Relaxed surfaces of ScNiGe (Pnma)

Miller indices refer to the conventional cell with roughly a = 6.5 Å, b = 4.1 Å, c = 7.0 Å. A slab's termination, or an adsorbate's site, needn't be the most stable one. Unless it was free, the lattice is the bulk crystal's, which may come from another functional.

A (101) slab (8 Ge, 8 Ni and 8 Sc atoms), relaxed in RPBE:
24
Lattice="4.1322 0 0 0 9.7026 0 0 0 22.6116" pbc="T T F"
Ge 1.033 9.679 7.486
Sc 3.099 1.894 7.602
Sc 1.033 6.772 7.599
Ni 3.099 4.912 7.979
Ge 1.033 3.834 8.138
Ni 3.099 8.821 8.273
Ni 1.033 1.744 9.45
Ge 3.099 6.735 9.491
Ni 1.033 5.648 10.172
Ge 3.099 0.829 10.297
Sc 3.099 3.72 10.347
Sc 1.033 8.575 10.303
Sc 1.033 1.559 12.265
Ge 1.033 4.45 12.315
Sc 3.099 6.407 12.308
Ni 3.099 9.334 12.439
Ge 1.033 8.247 13.121
Ni 3.099 3.535 13.161
Ni 1.033 6.161 14.338
Ge 3.099 1.445 14.474
Ni 1.033 0.367 14.633
Sc 1.033 3.385 15.01
Sc 3.099 8.209 15.013
Ge 3.099 5.302 15.126

A (101) slab with C added as an adsorbate (1 C, 16 Ge, 16 Ni and 16 Sc atoms), relaxed in RPBE with the first 24 atoms held:
49
Lattice="8.2645 0 0 0 9.7026 0 0 0 22.6116" pbc="T T F"
Ge 1.033 9.679 6.236
Ge 5.165 9.679 6.236
Sc 1.033 6.772 6.349
Sc 5.165 6.772 6.349
Sc 3.099 1.894 6.352
Sc 7.231 1.894 6.352
Ni 3.099 4.912 6.729
Ni 7.231 4.912 6.729
Ge 1.033 3.834 6.888
Ge 5.165 3.834 6.888
Ni 3.099 8.821 7.023
Ni 7.231 8.821 7.023
Ni 1.033 1.744 8.2
Ni 5.165 1.744 8.2
Ge 3.099 6.735 8.241
Ge 7.231 6.735 8.241
Ni 1.033 5.648 8.922
Ni 5.165 5.648 8.922
Ge 3.099 0.829 9.047
Ge 7.231 0.829 9.047
Sc 3.099 3.72 9.097
Sc 7.231 3.72 9.097
Sc 1.033 8.575 9.053
Sc 5.165 8.575 9.053
Sc 1.033 1.545 11.041
Sc 5.165 1.52 11.004
Ge 5.165 4.42 11.046
Ge 1.033 4.485 11.113
Sc 3.115 6.411 11.069
Sc 7.216 6.411 11.069
Ni 3.114 9.303 11.154
Ni 7.216 9.303 11.154
Ge 1.033 8.309 11.834
Ni 3.099 3.497 11.891
Ni 7.231 3.497 11.891
Ge 5.165 8.246 11.875
Ni 5.165 6.092 13.035
Ge 3.068 1.408 13.165
Ge 7.263 1.408 13.165
Ni 1.033 6.332 13.255
Ni 5.165 0.415 13.413
Ni 1.033 0.32 13.598
Sc 5.165 3.347 13.743
Sc 1.033 3.37 13.764
Ge 3.103 5.251 13.839
Ge 7.227 5.251 13.839
Sc 3.201 8.19 13.858
Sc 7.129 8.19 13.858
C 1.033 8.145 14.005

A (101) slab with C added as an adsorbate (1 C, 16 Ge, 16 Ni and 16 Sc atoms), relaxed in RPBE with the first 24 atoms held:
49
Lattice="8.2645 0 0 0 9.7026 0 0 0 22.6116" pbc="T T F"
Ge 1.033 9.679 6.236
Ge 5.165 9.679 6.236
Sc 1.033 6.772 6.349
Sc 5.165 6.772 6.349
Sc 3.099 1.894 6.352
Sc 7.231 1.894 6.352
Ni 3.099 4.912 6.729
Ni 7.231 4.912 6.729
Ge 1.033 3.834 6.888
Ge 5.165 3.834 6.888
Ni 3.099 8.821 7.023
Ni 7.231 8.821 7.023
Ni 1.033 1.744 8.2
Ni 5.165 1.744 8.2
Ge 3.099 6.735 8.241
Ge 7.231 6.735 8.241
Ni 1.033 5.648 8.922
Ni 5.165 5.648 8.922
Ge 3.099 0.829 9.047
Ge 7.231 0.829 9.047
Sc 3.099 3.72 9.097
Sc 7.231 3.72 9.097
Sc 1.033 8.575 9.053
Sc 5.165 8.575 9.053
Sc 0.998 1.569 11.022
Sc 5.201 1.569 11.021
Sc 7.231 6.399 11.039
Ge 1.029 4.445 11.072
Ge 5.17 4.445 11.072
Sc 3.099 6.393 11.063
Ni 7.231 9.23 11.086
Ni 3.099 9.341 11.19
Ni 3.099 3.549 11.892
Ge 1.032 8.252 11.865
Ge 5.166 8.252 11.865
Ni 7.231 3.55 11.98
Ge 3.099 1.422 13.144
Ni 1.035 6.185 13.093
Ni 5.164 6.185 13.093
Ni 1.015 0.392 13.361
Ni 5.183 0.392 13.361
Ge 7.231 1.501 13.463
Sc 3.099 8.23 13.744
Sc 7.231 8.22 13.738
Sc 1.115 3.399 13.825
Sc 5.083 3.399 13.825
Ge 7.231 5.345 13.887
Ge 3.099 5.37 13.917
C 7.231 3.394 14.175
